Relaxed structures from a DFT study of SiBrCl3 adsorbed on Si-terminated TaSi2(10-12)

They can include metastable forms and reference structures, such as a clean host or a free molecule. Learned potentials proposed many of the starting structures, and made any amorphous part.

A slab (BrCl3Si61Ta27), relaxed in rev-vdW-DF2 with the first 45 atoms held:
92
Lattice="14.3049 0 0 -4.6427 10.6756 0 0 0 27.5" pbc="T T F"
Si 10.787 1.638 6
Si 6.519 2.264 6.038
Si -0.298 5.197 6
Si 9.74 5.822 6.038
Si 2.923 8.755 6
Si -1.344 9.381 6.038
Si 13.721 0.529 6.488
Si 2.636 4.087 6.488
Si 5.857 7.646 6.488
Ta 8.317 0.564 6.88
Si 4.068 1.101 6.86
Ta 11.538 4.123 6.88
Si 7.289 4.66 6.86
Ta 0.454 7.681 6.88
Si 10.509 8.218 6.86
Ta 0.257 3.004 7.31
Ta 3.478 6.563 7.31
Ta 6.698 10.121 7.31
Ta 1.67 0.107 7.74
Ta 4.891 3.665 7.74
Ta 8.112 7.224 7.74
Si 9.069 3.049 7.759
Si -2.015 6.607 7.759
Si 1.205 10.166 7.759
Si 12.182 1.921 8.132
Si 1.098 5.48 8.132
Si 4.319 9.038 8.132
Si 6.761 2.045 8.581
Si 2.493 2.671 8.62
Si 9.981 5.604 8.581
Si 5.714 6.229 8.62
Si -1.103 9.162 8.581
Si 8.935 9.788 8.62
Si 9.695 0.936 9.069
Si -1.389 4.494 9.069
Si 1.831 8.053 9.069
Si 0.042 1.508 9.442
Si 3.263 5.067 9.442
Si 6.483 8.625 9.442
Ta 4.291 0.971 9.461
Ta 7.512 4.53 9.461
Ta 10.733 8.088 9.461
Ta 10.536 3.411 9.891
Ta -0.548 6.97 9.891
Ta 2.672 10.528 9.891
Ta 11.949 0.514 10.302
Si 5.047 3.441 10.312
Ta 0.865 4.074 10.3
Si 8.268 7.001 10.312
Ta 4.086 7.631 10.302
Si -2.817 10.559 10.312
Si 8.179 2.326 10.698
Si 11.399 5.884 10.697
Si 0.315 9.442 10.697
Si 12.777 3.083 11.172
Si 1.692 6.64 11.169
Si 4.914 10.201 11.175
Si 2.7 2.46 11.261
Si 5.923 6.018 11.259
Si 9.143 9.577 11.261
Si 5.649 1.359 11.713
Si 8.869 4.919 11.715
Si -2.215 8.477 11.715
Ta 0.288 1.411 12.021
Ta 3.509 4.969 12.021
Ta 6.729 8.528 12.023
Si 10.404 1.926 12.211
Si -0.682 5.485 12.211
Si 2.539 9.044 12.21
Ta 3.325 0.23 12.386
Ta 6.545 3.788 12.387
Ta 9.766 7.347 12.388
Ta 7.913 0.915 12.84
Ta 11.134 4.473 12.84
Ta 0.051 8.032 12.84
Si 12.211 0.266 12.944
Si 1.123 3.83 12.937
Si 4.346 7.381 12.944
Si 4.16 2.666 13.238
Si 7.374 6.226 13.241
Si -3.706 9.787 13.241
Si 12.77 2.648 13.575
Si 8.867 3.314 13.621
Si 1.695 6.217 13.572
Si -2.218 6.874 13.623
Si 4.897 9.76 13.578
Si 1.001 10.432 13.623
Cl 1.489 1.932 16.373
Br 3.294 4.885 16.609
Cl -0.176 4.794 16.665
Si 1.493 3.775 17.246
Cl 1.494 3.569 19.271

A slab (BrCl3Si61Ta27), relaxed in rev-vdW-DF2 with the first 45 atoms held:
92
Lattice="14.3049 0 0 -4.6427 10.6756 0 0 0 27.5" pbc="T T F"
Si 10.787 1.638 6
Si 6.519 2.264 6.038
Si -0.298 5.197 6
Si 9.74 5.822 6.038
Si 2.923 8.755 6
Si -1.344 9.381 6.038
Si 13.721 0.529 6.488
Si 2.636 4.087 6.488
Si 5.857 7.646 6.488
Ta 8.317 0.564 6.88
Si 4.068 1.101 6.86
Ta 11.538 4.123 6.88
Si 7.289 4.66 6.86
Ta 0.454 7.681 6.88
Si 10.509 8.218 6.86
Ta 0.257 3.004 7.31
Ta 3.478 6.563 7.31
Ta 6.698 10.121 7.31
Ta 1.67 0.107 7.74
Ta 4.891 3.665 7.74
Ta 8.112 7.224 7.74
Si 9.069 3.049 7.759
Si -2.015 6.607 7.759
Si 1.205 10.166 7.759
Si 12.182 1.921 8.132
Si 1.098 5.48 8.132
Si 4.319 9.038 8.132
Si 6.761 2.045 8.581
Si 2.493 2.671 8.62
Si 9.981 5.604 8.581
Si 5.714 6.229 8.62
Si -1.103 9.162 8.581
Si 8.935 9.788 8.62
Si 9.695 0.936 9.069
Si -1.389 4.494 9.069
Si 1.831 8.053 9.069
Si 0.042 1.508 9.442
Si 3.263 5.067 9.442
Si 6.483 8.625 9.442
Ta 4.291 0.971 9.461
Ta 7.512 4.53 9.461
Ta 10.733 8.088 9.461
Ta 10.536 3.411 9.891
Ta -0.548 6.97 9.891
Ta 2.672 10.528 9.891
Ta 11.949 0.515 10.302
Si 5.046 3.442 10.312
Ta 0.865 4.073 10.302
Si 8.268 7 10.312
Ta 4.086 7.632 10.299
Si -2.817 10.559 10.312
Si 8.179 2.325 10.697
Si 11.4 5.884 10.698
Si 0.315 9.443 10.697
Si 12.777 3.084 11.175
Si 1.693 6.642 11.172
Si 4.914 10.198 11.168
Si 2.702 2.46 11.261
Si 5.921 6.018 11.261
Si 9.143 9.576 11.259
Si 5.648 1.36 11.714
Si 8.871 4.917 11.712
Si -2.215 8.477 11.715
Ta 0.288 1.411 12.023
Ta 3.508 4.97 12.021
Ta 6.729 8.527 12.022
Si 10.403 1.927 12.21
Si -0.68 5.485 12.211
Si 2.539 9.043 12.212
Ta 3.324 0.23 12.388
Ta 6.546 3.788 12.386
Ta 9.766 7.347 12.387
Ta 7.914 0.916 12.839
Ta 11.134 4.473 12.84
Ta 0.05 8.032 12.84
Si 12.21 0.265 12.944
Si 1.126 3.825 12.944
Si 4.343 7.388 12.938
Si 4.157 2.67 13.241
Si 7.383 6.225 13.237
Si -3.709 9.785 13.24
Si 12.762 2.644 13.578
Si 8.865 3.316 13.622
Si 1.687 6.208 13.575
Si -2.217 6.873 13.621
Si 4.914 9.777 13.57
Si 1.002 10.433 13.622
Cl 4.766 5.444 16.376
Cl 6.492 8.277 16.568
Br 3.025 8.427 16.709
Si 4.836 7.288 17.245
Cl 4.96 7.084 19.267

A slab (BrCl3Si61Ta27), relaxed in rev-vdW-DF2 with the first 45 atoms held:
92
Lattice="14.3049 0 0 -4.6427 10.6756 0 0 0 27.5" pbc="T T F"
Si 10.787 1.638 6
Si 6.519 2.264 6.038
Si -0.298 5.197 6
Si 9.74 5.822 6.038
Si 2.923 8.755 6
Si -1.344 9.381 6.038
Si 13.721 0.529 6.488
Si 2.636 4.087 6.488
Si 5.857 7.646 6.488
Ta 8.317 0.564 6.88
Si 4.068 1.101 6.86
Ta 11.538 4.123 6.88
Si 7.289 4.66 6.86
Ta 0.454 7.681 6.88
Si 10.509 8.218 6.86
Ta 0.257 3.004 7.31
Ta 3.478 6.563 7.31
Ta 6.698 10.121 7.31
Ta 1.67 0.107 7.74
Ta 4.891 3.665 7.74
Ta 8.112 7.224 7.74
Si 9.069 3.049 7.759
Si -2.015 6.607 7.759
Si 1.205 10.166 7.759
Si 12.182 1.921 8.132
Si 1.098 5.48 8.132
Si 4.319 9.038 8.132
Si 6.761 2.045 8.581
Si 2.493 2.671 8.62
Si 9.981 5.604 8.581
Si 5.714 6.229 8.62
Si -1.103 9.162 8.581
Si 8.935 9.788 8.62
Si 9.695 0.936 9.069
Si -1.389 4.494 9.069
Si 1.831 8.053 9.069
Si 0.042 1.508 9.442
Si 3.263 5.067 9.442
Si 6.483 8.625 9.442
Ta 4.291 0.971 9.461
Ta 7.512 4.53 9.461
Ta 10.733 8.088 9.461
Ta 10.536 3.411 9.891
Ta -0.548 6.97 9.891
Ta 2.672 10.528 9.891
Ta 11.948 0.515 10.302
Si 5.046 3.442 10.313
Ta 0.865 4.073 10.3
Si 8.267 7 10.313
Ta 4.086 7.632 10.302
Si -2.815 10.558 10.312
Si 8.179 2.326 10.698
Si 11.399 5.884 10.698
Si 0.315 9.443 10.698
Si 12.776 3.083 11.173
Si 1.693 6.642 11.176
Si 9.14 9.573 11.25
Si 4.914 10.201 11.175
Si 2.701 2.459 11.259
Si 5.922 6.017 11.261
Si 5.649 1.36 11.713
Si 8.87 4.918 11.714
Si -2.216 8.477 11.717
Ta 0.287 1.41 12.019
Ta 3.507 4.968 12.024
Ta 6.729 8.528 12.023
Si 10.404 1.926 12.21
Si -0.683 5.486 12.21
Si 2.54 9.042 12.21
Ta 3.323 0.231 12.388
Ta 6.545 3.789 12.388
Ta 9.765 7.348 12.388
Ta 7.913 0.915 12.84
Ta 11.135 4.473 12.841
Ta 0.05 8.031 12.84
Si 12.215 0.267 12.942
Si 1.12 3.819 12.939
Si 4.347 7.38 12.944
Si 4.157 2.668 13.239
Si 7.378 6.226 13.24
Si -3.726 9.789 13.231
Si 12.772 2.649 13.576
Si 8.868 3.314 13.621
Si 1.671 6.193 13.578
Si -2.218 6.873 13.624
Si 4.899 9.76 13.576
Si 1.005 10.43 13.618
Cl 1.893 3.086 16.492
Cl 13.834 0.748 16.59
Br -1.79 10.421 16.573
Si 1.397 1.254 17.249
Cl 1.383 1.357 19.282

A slab (BrCl3Si61Ta27), relaxed in rev-vdW-DF2 with the first 45 atoms held:
92
Lattice="14.3049 0 0 -4.6427 10.6756 0 0 0 27.5" pbc="T T F"
Si 10.787 1.638 6
Si 6.519 2.264 6.038
Si -0.298 5.197 6
Si 9.74 5.822 6.038
Si 2.923 8.755 6
Si -1.344 9.381 6.038
Si 13.721 0.529 6.488
Si 2.636 4.087 6.488
Si 5.857 7.646 6.488
Ta 8.317 0.564 6.88
Si 4.068 1.101 6.86
Ta 11.538 4.123 6.88
Si 7.289 4.66 6.86
Ta 0.454 7.681 6.88
Si 10.509 8.218 6.86
Ta 0.257 3.004 7.31
Ta 3.478 6.563 7.31
Ta 6.698 10.121 7.31
Ta 1.67 0.107 7.74
Ta 4.891 3.665 7.74
Ta 8.112 7.224 7.74
Si 9.069 3.049 7.759
Si -2.015 6.607 7.759
Si 1.205 10.166 7.759
Si 12.182 1.921 8.132
Si 1.098 5.48 8.132
Si 4.319 9.038 8.132
Si 6.761 2.045 8.581
Si 2.493 2.671 8.62
Si 9.981 5.604 8.581
Si 5.714 6.229 8.62
Si -1.103 9.162 8.581
Si 8.935 9.788 8.62
Si 9.695 0.936 9.069
Si -1.389 4.494 9.069
Si 1.831 8.053 9.069
Si 0.042 1.508 9.442
Si 3.263 5.067 9.442
Si 6.483 8.625 9.442
Ta 4.291 0.971 9.461
Ta 7.512 4.53 9.461
Ta 10.733 8.088 9.461
Ta 10.536 3.411 9.891
Ta -0.548 6.97 9.891
Ta 2.672 10.528 9.891
Ta 11.949 0.515 10.302
Si 5.046 3.442 10.312
Ta 0.865 4.073 10.302
Si 8.268 7 10.312
Ta 4.086 7.632 10.299
Si -2.817 10.559 10.312
Si 8.178 2.325 10.697
Si 11.4 5.884 10.698
Si 0.315 9.442 10.697
Si 12.777 3.085 11.175
Si 1.692 6.642 11.173
Si 4.914 10.198 11.168
Si 2.702 2.46 11.261
Si 5.921 6.019 11.262
Si 9.143 9.576 11.259
Si 5.648 1.36 11.715
Si 8.87 4.918 11.713
Si -2.215 8.477 11.715
Ta 0.288 1.411 12.023
Ta 3.508 4.97 12.02
Ta 6.729 8.527 12.022
Si 10.403 1.927 12.211
Si -0.68 5.485 12.212
Si 2.539 9.044 12.212
Ta 3.324 0.23 12.388
Ta 6.546 3.788 12.385
Ta 9.765 7.347 12.387
Ta 7.914 0.916 12.839
Ta 11.134 4.473 12.841
Ta 0.05 8.032 12.84
Si 12.21 0.265 12.944
Si 1.127 3.827 12.944
Si 4.342 7.388 12.937
Si 4.157 2.67 13.241
Si 7.381 6.225 13.239
Si -3.709 9.785 13.24
Si 12.762 2.644 13.578
Si 8.864 3.316 13.623
Si 1.69 6.211 13.576
Si -2.217 6.873 13.621
Si 4.915 9.778 13.569
Si 1.003 10.433 13.623
Br 4.645 5.403 16.415
Cl 6.374 8.401 16.602
Cl 3.05 8.475 16.665
Si 4.699 7.435 17.267
Cl 4.742 7.348 19.3

A slab (BrCl3Si61Ta27), relaxed in rev-vdW-DF2 with the first 45 atoms held:
92
Lattice="14.3049 0 0 -4.6427 10.6756 0 0 0 27.5" pbc="T T F"
Si 10.787 1.638 6
Si 6.519 2.264 6.038
Si -0.298 5.197 6
Si 9.74 5.822 6.038
Si 2.923 8.755 6
Si -1.344 9.381 6.038
Si 13.721 0.529 6.488
Si 2.636 4.087 6.488
Si 5.857 7.646 6.488
Ta 8.317 0.564 6.88
Si 4.068 1.101 6.86
Ta 11.538 4.123 6.88
Si 7.289 4.66 6.86
Ta 0.454 7.681 6.88
Si 10.509 8.218 6.86
Ta 0.257 3.004 7.31
Ta 3.478 6.563 7.31
Ta 6.698 10.121 7.31
Ta 1.67 0.107 7.74
Ta 4.891 3.665 7.74
Ta 8.112 7.224 7.74
Si 9.069 3.049 7.759
Si -2.015 6.607 7.759
Si 1.205 10.166 7.759
Si 12.182 1.921 8.132
Si 1.098 5.48 8.132
Si 4.319 9.038 8.132
Si 6.761 2.045 8.581
Si 2.493 2.671 8.62
Si 9.981 5.604 8.581
Si 5.714 6.229 8.62
Si -1.103 9.162 8.581
Si 8.935 9.788 8.62
Si 9.695 0.936 9.069
Si -1.389 4.494 9.069
Si 1.831 8.053 9.069
Si 0.042 1.508 9.442
Si 3.263 5.067 9.442
Si 6.483 8.625 9.442
Ta 4.291 0.971 9.461
Ta 7.512 4.53 9.461
Ta 10.733 8.088 9.461
Ta 10.536 3.411 9.891
Ta -0.548 6.97 9.891
Ta 2.672 10.528 9.891
Ta 11.949 0.515 10.3
Si 5.047 3.442 10.312
Ta 0.865 4.073 10.302
Si 8.267 7 10.312
Ta 4.086 7.631 10.302
Si -2.817 10.558 10.312
Si 8.179 2.326 10.697
Si 11.399 5.883 10.697
Si 0.316 9.443 10.698
Si 12.777 3.081 11.169
Si 1.693 6.643 11.175
Si 4.913 10.2 11.172
Si 2.702 2.459 11.259
Si 5.923 6.018 11.261
Si 9.142 9.577 11.261
Si 5.648 1.36 11.715
Si 8.869 4.919 11.715
Si -2.214 8.476 11.713
Ta 0.288 1.41 12.021
Ta 3.509 4.969 12.023
Ta 6.729 8.528 12.021
Si 10.402 1.926 12.211
Si -0.681 5.486 12.21
Si 2.54 9.043 12.211
Ta 3.324 0.23 12.387
Ta 6.545 3.789 12.388
Ta 9.766 7.347 12.386
Ta 7.913 0.915 12.84
Ta 11.135 4.474 12.839
Ta 0.049 8.032 12.841
Si 12.207 0.272 12.937
Si 1.125 3.823 12.945
Si 4.347 7.384 12.944
Si 4.153 2.668 13.241
Si 7.378 6.229 13.241
Si -3.704 9.784 13.239
Si 12.778 2.658 13.572
Si 8.866 3.316 13.623
Si 1.678 6.202 13.578
Si -2.22 6.873 13.623
Si 4.908 9.767 13.575
Si 1.003 10.432 13.621
Cl 7.887 9.097 16.378
Br 0.047 1.361 16.619
Cl 10.88 1.293 16.665
Si 12.541 0.264 17.251
Cl 12.537 0.057 19.276
